Relaxed structures from a DFT study of the midpoint of the slip by 1/2[1-11] on (110) in a random bcc Mo0.75Ta0.25 alloy

They can include metastable forms and reference structures, such as a clean host or a free molecule. Learned potentials proposed many of the starting structures, and made any amorphous part.

The alloy (54 Mo and 18 Ta atoms), relaxed in r2SCAN with the slip held at 50% of its length:
72
Lattice="7.3561 -5.2016 0 1.839 10.4031 0 -1.3793 0 13.6975" pbc="T T T"
Mo 6.94 -3.885 1.248
Ta 5.964 -1.31 1.245
Mo 5.052 1.309 1.24
Mo 3.213 -1.307 1.319
Mo 2.318 1.312 1.312
Mo 7.82 1.317 1.268
Mo 1.415 3.922 1.268
Mo 4.123 3.891 1.296
Mo 6.866 3.861 1.256
Mo 3.18 6.462 1.316
Ta 5.969 6.48 1.279
Ta 2.301 9.109 1.322
Mo 4.129 -0.007 3.536
Ta 6.893 0.048 3.532
Ta 0.481 2.585 3.509
Mo 3.255 2.59 3.494
Mo 5.963 2.616 3.533
Mo 2.316 5.22 3.538
Mo 5.025 5.203 3.529
Ta 7.801 5.186 3.512
Mo 4.136 7.812 3.536
Mo 5.037 -2.58 3.574
Mo 1.412 -0.026 3.569
Mo 1.379 7.777 3.563
Ta 6.874 -3.905 5.834
Mo 3.22 -1.321 5.798
Mo 5.969 -1.297 5.777
Ta 2.325 1.297 5.783
Mo 5.074 1.261 5.774
Mo 7.831 1.328 5.783
Mo 1.365 3.929 5.782
Ta 4.125 3.891 5.761
Mo 6.9 3.906 5.787
Mo 3.224 6.528 5.789
Mo 5.954 6.521 5.767
Mo 2.309 9.089 5.78
Mo 5.054 -2.595 8.02
Mo 1.382 -0.008 8.025
Mo 4.135 0.002 8.021
Ta 6.928 -0.01 8.025
Mo 0.479 2.59 8.048
Ta 5.968 2.614 8.025
Mo 2.307 5.203 8.026
Mo 7.821 5.196 8.039
Ta 5.045 5.255 8.049
Mo 1.387 7.791 8.011
Mo 4.116 7.818 8.019
Mo 3.207 2.607 8.064
Ta 3.21 -1.296 10.272
Ta 6.011 -1.324 10.289
Mo -0.435 1.308 10.267
Mo 2.307 1.325 10.272
Mo 5.06 1.302 10.298
Mo 1.4 3.899 10.291
Mo 4.126 3.899 10.29
Mo 6.866 3.91 10.277
Mo 0.454 6.496 10.285
Mo 3.207 6.489 10.274
Mo 5.977 6.5 10.274
Ta 2.263 9.11 10.252
Mo 5.055 -2.585 12.494
Mo 4.21 0.029 12.502
Mo 0.445 2.605 12.536
Mo 3.211 2.616 12.523
Mo 5.924 2.611 12.537
Mo 2.313 5.149 12.544
Mo 4.999 5.194 12.496
Ta 7.745 5.216 12.518
Mo 4.172 7.784 12.532
Ta 1.438 0.016 12.582
Mo 6.914 -0.01 12.551
Ta 1.385 7.744 12.573

The alloy (54 Mo and 18 Ta atoms), relaxed in r2SCAN with the slip held at 50% of its length:
72
Lattice="7.3561 -5.2016 0 1.839 10.4031 0 0.4598 -1.3004 13.6996" pbc="T T T"
Mo 3.715 1.31 1.041
Mo 6.421 1.35 1.038
Mo 5.511 3.894 1.046
Ta 5.512 -3.908 1.136
Ta 1.86 -1.318 1.149
Ta 7.323 -1.286 1.097
Mo 4.587 -1.247 1.112
Mo 0.935 1.309 1.105
Mo 8.242 3.846 1.088
Mo 2.799 3.885 1.071
Mo 4.594 6.449 1.106
Mo 1.825 6.476 1.103
Ta 2.343 1.25 3.499
Mo 5.094 1.287 3.481
Mo 7.796 1.331 3.509
Ta 1.394 3.95 3.52
Mo 4.171 3.919 3.529
Mo 6.855 3.931 3.501
Mo 3.237 6.471 3.538
Ta 2.256 9.1 3.544
Mo 6.887 -3.857 3.592
Mo 3.234 -1.359 3.586
Mo 5.951 -1.306 3.574
Mo 5.967 6.507 3.593
Mo 5.058 -2.622 5.815
Mo 7.814 -2.601 5.788
Ta 1.354 0.001 5.849
Ta 4.162 0.004 5.798
Mo 6.921 -0.044 5.786
Mo 3.201 2.633 5.787
Ta 5.969 2.587 5.763
Mo 8.742 2.6 5.792
Mo 2.31 5.229 5.785
Mo 5.061 5.228 5.786
Mo 7.794 5.217 5.791
Mo 4.14 7.792 5.803
Mo 6.885 -3.89 8.036
Mo 3.223 -1.308 8.036
Mo 5.98 -1.294 8.036
Ta 7.813 1.313 8.035
Ta 1.411 3.889 8.031
Mo 4.144 3.897 8.036
Mo 3.232 6.483 8.017
Mo 5.954 6.515 8.032
Mo 2.315 1.293 8.063
Mo 5.048 1.308 8.067
Ta 6.882 3.953 8.055
Mo 2.3 9.103 8.059
Ta 5.05 -2.599 10.289
Ta 7.84 -2.625 10.312
Mo 1.39 0.014 10.277
Mo 4.147 0.03 10.278
Mo 6.891 -0.002 10.301
Mo 3.24 2.602 10.293
Mo 5.97 2.601 10.302
Mo 8.708 2.614 10.284
Mo 2.298 5.188 10.292
Mo 5.061 5.182 10.288
Mo 7.818 5.2 10.306
Ta 4.101 7.81 10.251
Mo 6.868 -3.896 12.533
Ta 3.261 -1.279 12.522
Mo 6.016 -1.289 12.533
Mo 2.292 1.327 12.535
Mo 5.059 1.316 12.513
Mo 7.795 1.3 12.527
Mo 1.394 3.901 12.541
Mo 4.151 3.867 12.537
Mo 6.863 3.887 12.531
Ta 3.216 6.444 12.539
Mo 5.984 6.473 12.568
Ta 2.267 9.118 12.553

The alloy (54 Mo and 18 Ta atoms), relaxed in r2SCAN with the slip held at 50% of its length:
72
Lattice="7.3561 -5.2016 0 1.839 10.4031 0 -0.4598 1.3004 13.6984" pbc="T T T"
Mo 4.593 -1.281 1.095
Ta 7.347 -1.317 1.083
Mo 0.952 1.299 1.088
Mo 3.707 1.305 1.098
Mo 6.424 1.307 1.084
Mo 2.789 3.916 1.079
Mo 5.51 3.899 1.072
Mo 8.24 3.857 1.1
Mo 1.828 6.496 1.083
Mo 4.581 6.486 1.088
Ta 7.352 6.489 1.105
Ta 3.677 9.108 1.165
Mo 5.507 -0.005 3.337
Ta 1.856 2.562 3.316
Mo 4.642 2.597 3.317
Mo 7.334 2.664 3.308
Mo 3.686 5.188 3.308
Mo 6.406 5.203 3.334
Mo 5.511 7.777 3.348
Mo 6.381 -2.555 3.385
Mo 2.827 -0.054 3.406
Ta 0.908 5.277 3.382
Mo 2.767 7.765 3.396
Ta 1.842 10.41 3.387
Mo 5.005 -2.601 5.811
Mo 1.404 -0.014 5.834
Mo 4.149 -0.028 5.818
Mo 6.859 0.011 5.804
Ta 0.419 2.613 5.792
Ta 3.272 2.591 5.781
Mo 6.025 2.554 5.785
Mo 2.277 5.239 5.801
Ta 5.044 5.183 5.753
Mo 7.824 5.228 5.813
Mo 1.392 7.802 5.772
Mo 4.145 7.851 5.817
Mo 5.978 -1.3 8.038
Mo 2.295 1.3 8.035
Mo 5.059 1.303 8.043
Ta 7.852 1.284 8.041
Ta 6.893 3.911 8.049
Mo 3.223 6.504 8.049
Mo 2.305 9.092 8.038
Mo 6.901 -3.896 8.07
Mo 3.194 -1.286 8.051
Mo 1.4 3.89 8.064
Mo 4.126 3.909 8.073
Ta 5.96 6.551 8.07
Mo 5.058 -2.601 10.315
Ta 1.343 0.009 10.257
Ta 4.131 0.005 10.289
Ta 6.923 -0.025 10.319
Mo 0.476 2.614 10.284
Mo 3.232 2.629 10.288
Mo 5.971 2.602 10.311
Mo 2.322 5.201 10.306
Mo 5.047 5.2 10.316
Mo 7.786 5.211 10.294
Mo 1.375 7.786 10.306
Mo 4.137 7.786 10.298
Mo 5.951 -1.297 12.526
Ta 2.355 1.318 12.537
Mo 7.83 1.303 12.546
Mo 1.388 3.914 12.548
Mo 4.146 3.911 12.541
Mo 6.865 3.909 12.545
Mo 3.229 6.466 12.549
Mo 5.935 6.49 12.536
Ta 2.283 9.051 12.547
Ta 6.868 -3.885 12.557
Mo 3.219 -1.324 12.57
Mo 5.098 1.312 12.551

The alloy (54 Mo and 18 Ta atoms), relaxed in r2SCAN with the slip held at 50% of its length:
72
Lattice="7.3561 -5.2016 0 1.839 10.4031 0 1.3793 0 13.7021" pbc="T T T"
Mo 4.588 -1.285 1.114
Ta 7.339 -1.318 1.094
Mo 0.947 1.311 1.083
Mo 3.707 1.313 1.116
Mo 6.421 1.307 1.091
Mo 2.793 3.914 1.093
Mo 5.512 3.899 1.1
Mo 8.237 3.853 1.098
Mo 1.839 6.489 1.094
Mo 4.589 6.48 1.101
Ta 7.348 6.493 1.112
Ta 3.678 9.109 1.154
Ta 8.272 0.046 3.344
Ta 1.857 2.582 3.341
Mo 4.636 2.586 3.333
Mo 7.329 2.618 3.34
Mo 3.716 5.203 3.347
Ta 9.181 5.201 3.33
Mo 5.512 7.81 3.343
Mo 6.41 -2.576 3.395
Mo 2.786 -0.02 3.385
Mo 5.504 -0.002 3.357
Mo 6.398 5.202 3.358
Mo 2.779 7.774 3.358
Mo 4.592 -1.325 5.615
Mo 7.357 -1.281 5.618
Ta 3.747 1.296 5.626
Mo 6.523 1.276 5.626
Mo 2.716 3.903 5.581
Ta 5.524 3.897 5.647
Mo 8.315 3.901 5.579
Mo 1.858 6.523 5.557
Mo 4.568 6.525 5.621
Mo 7.275 6.517 5.562
Mo 3.682 9.098 5.591
Ta 0.853 1.299 5.706
Mo 5.061 -2.585 8.039
Ta 8.73 2.606 8.022
Ta 2.326 5.186 8.006
Ta 7.825 5.25 8.015
Mo 4.196 7.775 8.033
Mo 7.799 -2.567 8.083
Mo 1.437 -0.025 8.067
Mo 4.141 0 8.06
Mo 6.846 0.028 8.072
Mo 3.184 2.585 8.075
Mo 5.919 2.604 8.088
Mo 5.076 5.204 8.102
Mo 6.909 -3.917 10.321
Ta 3.182 -1.3 10.264
Ta 5.964 -1.291 10.303
Ta 8.757 -1.313 10.334
Mo 2.312 1.317 10.311
Mo 5.051 1.346 10.314
Mo 7.802 1.313 10.317
Mo 4.157 3.908 10.322
Mo 6.901 3.894 10.331
Mo 9.625 3.902 10.296
Mo 3.212 6.486 10.316
Mo 5.998 6.468 10.304
Mo 7.781 -2.591 12.535
Ta 4.196 0.022 12.547
Mo 7.78 5.181 12.546
Mo 5.064 -2.628 12.579
Ta 1.35 0.01 12.564
Mo 6.929 0.018 12.567
Mo 3.218 2.621 12.569
Mo 5.981 2.616 12.56
Mo 8.709 2.603 12.563
Mo 2.31 5.209 12.561
Mo 5.074 5.163 12.562
Ta 4.132 7.741 12.551

The alloy (54 Mo and 18 Ta atoms), relaxed in r2SCAN with the slip held at 50% of its length:
72
Lattice="7.3561 -5.2016 0 1.839 10.4031 0 -1.3793 0 13.7003" pbc="T T T"
Ta 5.507 -3.906 1.12
Mo 4.591 -1.286 1.117
Ta 7.338 -1.319 1.101
Mo 0.944 1.309 1.087
Mo 3.705 1.309 1.117
Mo 6.425 1.301 1.113
Mo 2.789 3.916 1.107
Mo 5.514 3.9 1.123
Mo 8.239 3.853 1.118
Mo 1.838 6.49 1.115
Mo 4.588 6.484 1.114
Ta 1.844 -1.294 1.158
Ta -0.016 -0.017 3.342
Ta 1.857 2.59 3.341
Mo 4.621 2.598 3.332
Mo 3.687 -2.601 3.353
Mo 6.414 -2.575 3.406
Mo 2.789 -0.025 3.382
Mo 5.503 0.004 3.361
Mo 7.338 2.619 3.364
Mo 3.701 5.209 3.367
Mo 6.404 5.202 3.364
Ta 0.919 5.252 3.375
Mo 2.772 7.765 3.386
Mo 5.497 -3.891 5.589
Mo 1.863 -1.331 5.574
Mo 4.594 -1.316 5.615
Mo 7.334 -1.282 5.615
Ta 3.704 1.308 5.609
Mo 6.453 1.271 5.619
Mo 2.73 3.942 5.624
Ta 5.513 3.891 5.607
Mo 8.288 3.891 5.614
Mo 1.845 6.527 5.62
Mo 4.611 6.519 5.613
Ta 0.9 1.295 5.659
Mo 3.7 -2.58 7.833
Mo 6.448 -2.599 7.828
Mo 0.058 -0.017 7.802
Mo 2.747 -0.007 7.845
Mo 3.677 5.204 7.847
Mo 2.828 7.769 7.826
Mo 5.443 0.019 7.865
Mo 1.833 2.59 7.889
Mo 4.546 2.639 7.921
Ta 7.35 2.611 7.912
Ta 0.904 5.165 7.93
Ta 6.457 5.266 7.92
Ta 2.187 9.109 10.218
Ta 3.198 -1.288 10.271
Ta 6.054 -1.302 10.281
Mo -0.466 1.317 10.258
Mo 2.314 1.334 10.313
Mo 5.06 1.306 10.334
Mo 3.21 6.48 10.281
Mo 5.978 6.519 10.338
Mo 1.46 3.875 10.371
Mo 4.161 3.921 10.353
Mo 6.816 3.886 10.359
Mo 0.473 6.462 10.37
Mo 5.028 -2.586 12.528
Ta 1.433 0.016 12.532
Mo 4.182 0.003 12.562
Mo 6.907 -0.002 12.576
Mo 0.459 2.619 12.573
Mo 3.234 2.602 12.587
Mo 5.941 2.6 12.586
Mo 2.324 5.16 12.59
Mo 5.008 5.19 12.563
Ta 7.784 5.226 12.58
Ta 1.377 7.757 12.567
Mo 4.134 7.785 12.574

The alloy (54 Mo and 18 Ta atoms), relaxed in r2SCAN with the slip held at 50% of its length:
72
Lattice="7.3561 -5.2016 0 1.839 10.4031 0 0.4598 -1.3004 13.7007" pbc="T T T"
Ta 5.498 -3.906 1.137
Mo 4.58 -1.283 1.135
Ta 7.342 -1.32 1.117
Mo 0.931 1.314 1.093
Mo 3.693 1.319 1.134
Mo 6.435 1.306 1.131
Mo 8.247 3.85 1.115
Mo 2.801 3.907 1.117
Mo 5.52 3.894 1.134
Mo 1.86 6.49 1.12
Mo 4.582 6.485 1.122
Ta 1.833 -1.297 1.16
Mo 4.626 2.59 3.338
Ta 7.34 -5.212 3.353
Mo 3.675 -2.595 3.375
Mo 6.411 -2.576 3.418
Mo 2.782 -0.024 3.397
Mo 5.502 0 3.377
Ta 8.282 0.046 3.381
Ta 1.857 2.584 3.352
Mo 7.349 2.618 3.367
Mo 3.704 5.208 3.378
Mo 6.403 5.208 3.37
Mo 2.771 7.774 3.395
Mo 5.496 -3.885 5.609
Mo 1.851 -1.312 5.615
Mo 4.598 -1.319 5.636
Mo 7.344 -1.296 5.622
Ta 3.702 1.3 5.626
Mo 6.45 1.258 5.618
Mo 2.745 3.933 5.624
Ta 5.508 3.887 5.6
Mo 8.281 3.902 5.62
Mo 1.854 6.529 5.618
Mo 4.607 6.527 5.622
Ta 0.897 1.299 5.68
Mo 2.776 7.784 7.837
Mo 7.379 -5.211 7.877
Mo 3.664 -2.585 7.852
Mo 6.44 -2.595 7.869
Mo 2.77 -0.003 7.87
Mo 5.508 0.006 7.873
Ta 8.296 -0.015 7.867
Mo 1.849 2.593 7.896
Mo 4.572 2.616 7.907
Ta 7.347 2.611 7.86
Mo 3.675 5.203 7.85
Ta 6.426 5.254 7.886
Mo 5.548 -3.939 10.115
Ta 1.809 -1.326 10.098
Ta 4.633 -1.304 10.13
Mo 0.937 1.279 10.106
Mo 3.648 1.329 10.132
Mo 5.489 3.904 10.127
Mo 8.236 3.903 10.093
Mo 1.815 6.518 10.116
Mo 4.64 6.479 10.101
Ta 7.402 -1.324 10.19
Mo 6.396 1.339 10.154
Mo 2.765 3.954 10.154
Mo 6.853 -3.81 12.521
Ta 3.234 -1.287 12.546
Ta 3.24 6.447 12.509
Mo 6.009 -1.29 12.629
Mo 2.293 1.342 12.563
Mo 5.073 1.257 12.584
Mo 7.797 1.279 12.589
Mo 4.181 3.814 12.584
Mo 1.434 3.902 12.603
Mo 6.839 3.875 12.564
Ta 9.571 3.966 12.564
Mo 5.998 6.472 12.585

The alloy (54 Mo and 18 Ta atoms), relaxed in r2SCAN with the slip held at 50% of its length:
72
Lattice="7.3563 -5.2017 0 1.8391 10.4033 0 -1.3793 0 13.6975" pbc="T T T"
Ta 3.255 -1.296 1.226
Ta 7.821 1.314 1.237
Ta 6.867 3.952 1.242
Mo 5.987 6.51 1.24
Mo 6.928 -3.935 1.305
Mo 6.041 -1.29 1.283
Mo 2.283 1.315 1.288
Mo 5.009 1.345 1.338
Mo 1.375 3.865 1.333
Mo 4.08 3.898 1.316
Mo 3.259 6.473 1.263
Mo 2.316 9.097 1.286
Ta 5.075 -2.605 3.528
Mo 1.405 0.024 3.519
Mo 0.506 2.6 3.546
Mo 5.95 2.603 3.52
Mo 2.315 5.2 3.537
Mo 5.058 5.176 3.525
Mo 7.826 5.194 3.517
Mo 1.356 7.805 3.517
Ta 4.101 7.781 3.541
Mo 4.108 0.018 3.559
Ta 6.888 -0.01 3.569
Mo 3.217 2.607 3.557
Ta 6.887 -3.864 5.76
Mo 3.248 -1.293 5.798
Mo 5.957 -1.281 5.818
Mo 2.322 1.304 5.8
Mo 5.046 1.297 5.781
Mo 7.818 1.276 5.791
Mo 1.384 3.885 5.767
Mo 4.115 3.89 5.772
Ta 6.859 3.887 5.761
Mo 3.232 6.479 5.777
Mo 5.94 6.509 5.8
Ta 2.347 9.098 5.761
Mo 5.046 -2.572 8.035
Mo 1.404 0.024 8.03
Mo 4.133 -0.006 8.026
Mo 6.874 -0.021 8.022
Mo 0.458 2.61 8.031
Mo 3.234 2.578 8.016
Mo 5.932 2.579 8.043
Ta 2.342 5.17 8.01
Mo 5.077 5.217 8.022
Ta 1.343 7.766 8.022
Mo 4.145 7.817 8.047
Ta 7.807 5.223 8.076
Mo 3.232 -1.292 10.268
Mo 5.934 -1.296 10.264
Mo -0.485 1.334 10.301
Mo 2.324 1.277 10.266
Mo 5.074 1.28 10.267
Ta 1.35 3.871 10.296
Ta 4.164 3.898 10.273
Mo 6.899 3.888 10.3
Mo 0.477 6.499 10.271
Mo 3.216 6.516 10.28
Mo 5.963 6.505 10.272
Ta 2.289 9.132 10.293
Mo 1.316 0.025 12.52
Ta 6.976 -0.048 12.53
Mo 0.5 2.554 12.543
Mo 5.991 2.614 12.494
Mo 5.06 5.247 12.505
Mo 7.794 5.177 12.538
Mo 4.076 7.818 12.469
Ta 5.04 -2.622 12.56
Ta 4.089 0.054 12.576
Mo 3.245 2.636 12.559
Mo 2.38 5.195 12.551
Mo 1.368 7.795 12.565

The alloy (54 Mo and 18 Ta atoms), relaxed in r2SCAN with the slip held at 50% of its length:
72
Lattice="7.3563 -5.2017 0 1.8391 10.4033 0 0.4598 -1.3004 13.6949" pbc="T T T"
Mo 4.611 6.493 1.049
Mo 5.494 -3.898 1.05
Mo 1.829 -1.275 1.085
Ta 4.567 -1.306 1.144
Mo 7.368 -1.296 1.121
Mo 0.936 1.316 1.057
Mo 3.684 1.341 1.093
Mo 6.44 1.296 1.105
Mo 2.798 3.854 1.075
Mo 5.504 3.899 1.105
Ta 8.261 3.952 1.115
Ta 1.888 6.466 1.137
Ta 6.944 -3.915 3.497
Mo 2.36 1.283 3.529
Mo 7.746 1.349 3.539
Ta 1.379 3.923 3.53
Mo 4.155 3.899 3.536
Mo 3.196 6.495 3.546
Ta 5.951 6.495 3.499
Mo 2.331 9.037 3.516
Mo 3.224 -1.27 3.577
Mo 5.947 -1.276 3.586
Mo 5.044 1.303 3.555
Mo 6.886 3.868 3.562
Mo 5.1 -2.605 5.806
Mo 7.797 -2.582 5.815
Ta 1.37 0.048 5.774
Mo 4.164 0.007 5.822
Mo 6.879 -0.007 5.793
Mo 3.215 2.593 5.767
Mo 5.948 2.592 5.79
Ta 8.697 2.584 5.785
Mo 2.289 5.179 5.798
Mo 5.075 5.178 5.781
Mo 7.785 5.21 5.804
Ta 4.19 7.789 5.776
Mo 6.892 -3.878 8.044
Mo 3.249 -1.286 8.041
Mo 5.974 -1.309 8.036
Mo 2.295 1.308 8.037
Mo 5.062 1.284 8.026
Mo 1.352 3.885 8.034
Ta 4.174 3.875 8.015
Mo 6.913 3.919 8.031
Ta 3.186 6.464 8.032
Mo 7.767 1.288 8.054
Mo 5.991 6.514 8.06
Ta 2.296 9.119 8.087
Mo 5.074 -2.601 10.277
Mo 7.78 -2.6 10.261
Mo 1.369 0.023 10.313
Mo 4.151 -0.018 10.274
Mo 6.904 -0.003 10.275
Ta 3.186 2.58 10.299
Ta 5.996 2.606 10.29
Mo 8.729 2.592 10.308
Mo 2.302 5.207 10.281
Mo 5.069 5.208 10.306
Mo 7.804 5.191 10.28
Ta 4.142 7.822 10.312
Ta 6.889 -3.91 12.542
Ta 5.944 -1.253 12.527
Mo 2.318 1.27 12.539
Mo 5.048 1.319 12.543
Mo 7.814 1.315 12.534
Ta 1.409 3.885 12.508
Mo 5.95 6.504 12.505
Mo 2.311 9.095 12.512
Mo 3.211 -1.291 12.557
Mo 4.171 3.897 12.552
Mo 6.916 3.897 12.551
Mo 3.211 6.517 12.554

The alloy (54 Mo and 18 Ta atoms), relaxed in r2SCAN with the slip held at 50% of its length:
72
Lattice="7.3563 -5.2017 0 1.8391 10.4033 0 -0.4598 1.3004 13.7008" pbc="T T T"
Ta 4.595 -1.31 1.107
Mo 7.381 -1.297 1.1
Mo 0.923 1.314 1.079
Mo 3.676 1.327 1.087
Mo 6.438 1.318 1.115
Mo 2.769 3.89 1.115
Mo 5.502 3.887 1.097
Ta 8.276 3.935 1.079
Ta 1.878 6.51 1.103
Mo 4.609 6.488 1.076
Mo 7.328 6.479 1.088
Mo 3.687 9.11 1.084
Ta 6.436 -2.605 3.348
Mo 2.786 0.057 3.286
Mo 1.905 2.56 3.348
Mo 3.704 5.185 3.341
Mo 6.432 5.15 3.28
Mo 2.725 7.823 3.348
Mo 1.876 10.389 3.31
Mo 5.47 0.038 3.382
Mo 4.608 2.616 3.356
Mo 7.343 2.63 3.359
Ta 0.916 5.168 3.424
Ta 5.445 7.786 3.424
Ta 1.445 -0.032 5.732
Ta 7.779 5.184 5.719
Mo 4.155 -0.024 5.814
Mo 6.835 0.056 5.835
Mo 3.26 2.608 5.819
Mo 5.949 2.6 5.807
Ta 0.477 2.676 5.781
Mo 2.305 5.198 5.818
Mo 5.033 5.217 5.769
Mo 1.373 7.732 5.787
Mo 4.145 7.737 5.831
Mo 5.042 -2.565 5.855
Mo 2.323 1.315 8.045
Mo 4.146 3.878 8.041
Mo 6.86 3.887 8.048
Ta 3.255 6.471 8.036
Mo 6.003 6.506 8.047
Ta 2.274 9.071 8.031
Ta 6.895 -3.891 8.084
Mo 3.231 -1.282 8.081
Mo 5.963 -1.276 8.064
Mo 5.055 1.298 8.053
Mo 7.785 1.29 8.06
Mo 1.362 3.917 8.056
Mo 5.049 -2.615 10.292
Ta 1.384 0.017 10.316
Mo 4.152 -0.003 10.29
Mo 6.858 0.005 10.278
Mo 0.447 2.624 10.323
Mo 3.227 2.583 10.28
Mo 5.985 2.6 10.285
Ta 2.263 5.182 10.313
Ta 5.078 5.204 10.295
Mo 7.815 5.193 10.318
Mo 1.384 7.814 10.292
Mo 4.149 7.806 10.322
Mo 6.914 -3.906 12.529
Mo 3.197 -1.302 12.522
Ta 7.84 1.281 12.526
Ta 5.022 1.353 12.525
Mo 6.885 3.919 12.537
Ta 5.977 -1.313 12.557
Mo 2.29 1.313 12.564
Mo 1.403 3.865 12.552
Mo 4.12 3.924 12.558
Mo 3.255 6.495 12.568
Mo 5.992 6.506 12.565
Mo 2.298 9.11 12.56

The alloy (54 Mo and 18 Ta atoms), relaxed in r2SCAN with the slip held at 50% of its length:
72
Lattice="7.3563 -5.2017 0 1.8391 10.4033 0 1.3793 0 13.6948" pbc="T T T"
Ta 4.597 -1.304 1.11
Mo 7.38 -1.297 1.106
Mo 0.927 1.299 1.107
Mo 3.677 1.322 1.103
Mo 6.435 1.325 1.125
Mo 2.769 3.88 1.123
Mo 5.494 3.892 1.108
Ta 8.272 3.942 1.104
Ta 1.884 6.517 1.111
Mo 4.611 6.481 1.092
Mo 7.325 6.477 1.107
Mo 3.689 9.116 1.103
Mo 2.776 0.036 3.346
Mo 7.333 2.602 3.346
Mo 3.689 5.192 3.337
Mo 6.448 5.172 3.335
Ta 6.467 -2.602 3.357
Mo 5.486 0.02 3.374
Ta 8.273 -0.019 3.389
Mo 1.892 2.587 3.352
Mo 4.593 2.603 3.356
Mo 9.204 5.2 3.36
Mo 2.721 7.814 3.351
Ta 5.475 7.786 3.376
Mo 5.465 3.86 5.538
Mo 4.645 -1.313 5.627
Mo 3.716 1.29 5.624
Mo 6.433 1.302 5.583
Ta 0.899 1.351 5.617
Mo 2.777 3.901 5.6
Ta 8.221 3.906 5.64
Mo 4.586 6.439 5.555
Mo 1.857 6.502 5.647
Ta 3.738 9.098 5.588
Mo 7.363 -1.26 5.652
Mo 7.293 6.515 5.654
Mo 4.167 -0.013 8.038
Mo 3.186 2.596 8.02
Mo 5.977 2.573 8.016
Ta 5.093 5.143 7.99
Ta 4.135 7.744 8.014
Mo 5.087 -2.579 8.12
Mo 7.793 -2.556 8.093
Ta 1.386 0.016 8.076
Mo 6.908 0.023 8.054
Mo 8.696 2.603 8.085
Mo 2.243 5.184 8.064
Mo 7.835 5.247 8.082
Mo 6.9 -3.922 10.305
Ta 3.22 -1.283 10.322
Mo 5.987 -1.297 10.307
Mo 8.703 -1.3 10.279
Mo 2.3 1.316 10.332
Mo 5.065 1.289 10.288
Mo 7.814 1.304 10.296
Ta 4.1 3.886 10.311
Ta 6.913 3.908 10.306
Mo 9.656 3.886 10.337
Mo 3.223 6.511 10.295
Mo 5.983 6.507 10.329
Mo 5.036 -2.607 12.528
Mo 1.398 -0.003 12.542
Ta 6.861 0.049 12.527
Mo 8.727 2.617 12.546
Ta 2.321 5.183 12.529
Ta 7.817 -2.618 12.565
Mo 4.13 0.015 12.576
Mo 3.241 2.569 12.557
Mo 5.96 2.624 12.566
Mo 5.088 5.196 12.571
Mo 7.829 5.203 12.575
Mo 4.139 7.813 12.572

The alloy (54 Mo and 18 Ta atoms), relaxed in r2SCAN with the slip held at 50% of its length:
72
Lattice="7.3563 -5.2017 0 1.8391 10.4033 0 -1.3793 0 13.6962" pbc="T T T"
Mo 5.485 -3.929 1.121
Mo 1.855 -1.29 1.122
Ta 4.6 -1.305 1.115
Mo 7.381 -1.293 1.107
Mo 0.924 1.303 1.116
Mo 3.676 1.328 1.11
Mo 6.435 1.325 1.127
Mo 2.767 3.883 1.129
Mo 5.491 3.891 1.121
Ta 8.271 3.939 1.126
Ta 1.886 6.514 1.116
Mo 4.612 6.476 1.102
Ta 3.636 -2.621 3.397
Ta 6.459 -2.599 3.36
Mo 0.018 -0.004 3.362
Mo 2.772 0.031 3.353
Mo 5.484 0.027 3.377
Mo 1.888 2.595 3.355
Mo 4.6 2.606 3.364
Mo 7.326 2.602 3.36
Ta 0.909 5.184 3.388
Mo 3.701 5.188 3.359
Mo 6.438 5.177 3.363
Mo 2.739 7.805 3.367
Mo 5.482 -3.901 5.636
Ta 1.889 -1.309 5.616
Mo 4.63 -1.297 5.624
Mo 7.343 -1.287 5.625
Ta 0.912 1.329 5.591
Mo 3.703 1.308 5.616
Mo 6.421 1.299 5.586
Mo 2.763 3.891 5.576
Mo 5.486 3.897 5.612
Ta 8.235 3.892 5.616
Mo 1.842 6.483 5.626
Mo 4.609 6.479 5.625
Mo 5.528 -0.009 7.823
Mo 4.609 2.563 7.818
Mo 0.873 5.206 7.803
Mo 3.712 -2.599 7.871
Mo 6.434 -2.573 7.867
Ta -0.015 0.048 7.942
Mo 2.811 0.004 7.876
Mo 1.854 2.608 7.854
Mo 7.308 2.594 7.881
Ta 3.676 5.166 7.871
Mo 6.419 5.192 7.872
Ta 2.747 7.783 7.928
Mo 3.23 -1.329 10.312
Mo 5.905 -1.292 10.268
Mo 2.294 1.28 10.288
Mo 5.053 1.288 10.281
Ta 1.329 3.916 10.261
Ta 4.198 3.864 10.312
Mo 6.929 3.921 10.336
Mo 5.979 6.472 10.292
Mo 0.459 6.551 10.278
Mo -0.47 1.346 10.364
Mo 3.225 6.475 10.367
Ta 2.305 9.12 10.383
Ta 6.924 -0.016 12.527
Ta 4.096 0.05 12.531
Ta 5.054 -2.616 12.574
Mo 1.375 0.02 12.598
Mo 0.484 2.577 12.563
Mo 3.19 2.626 12.569
Mo 5.972 2.617 12.563
Mo 2.33 5.195 12.57
Mo 5.085 5.192 12.595
Mo 7.83 5.197 12.566
Mo 1.371 7.813 12.593
Mo 4.124 7.791 12.551
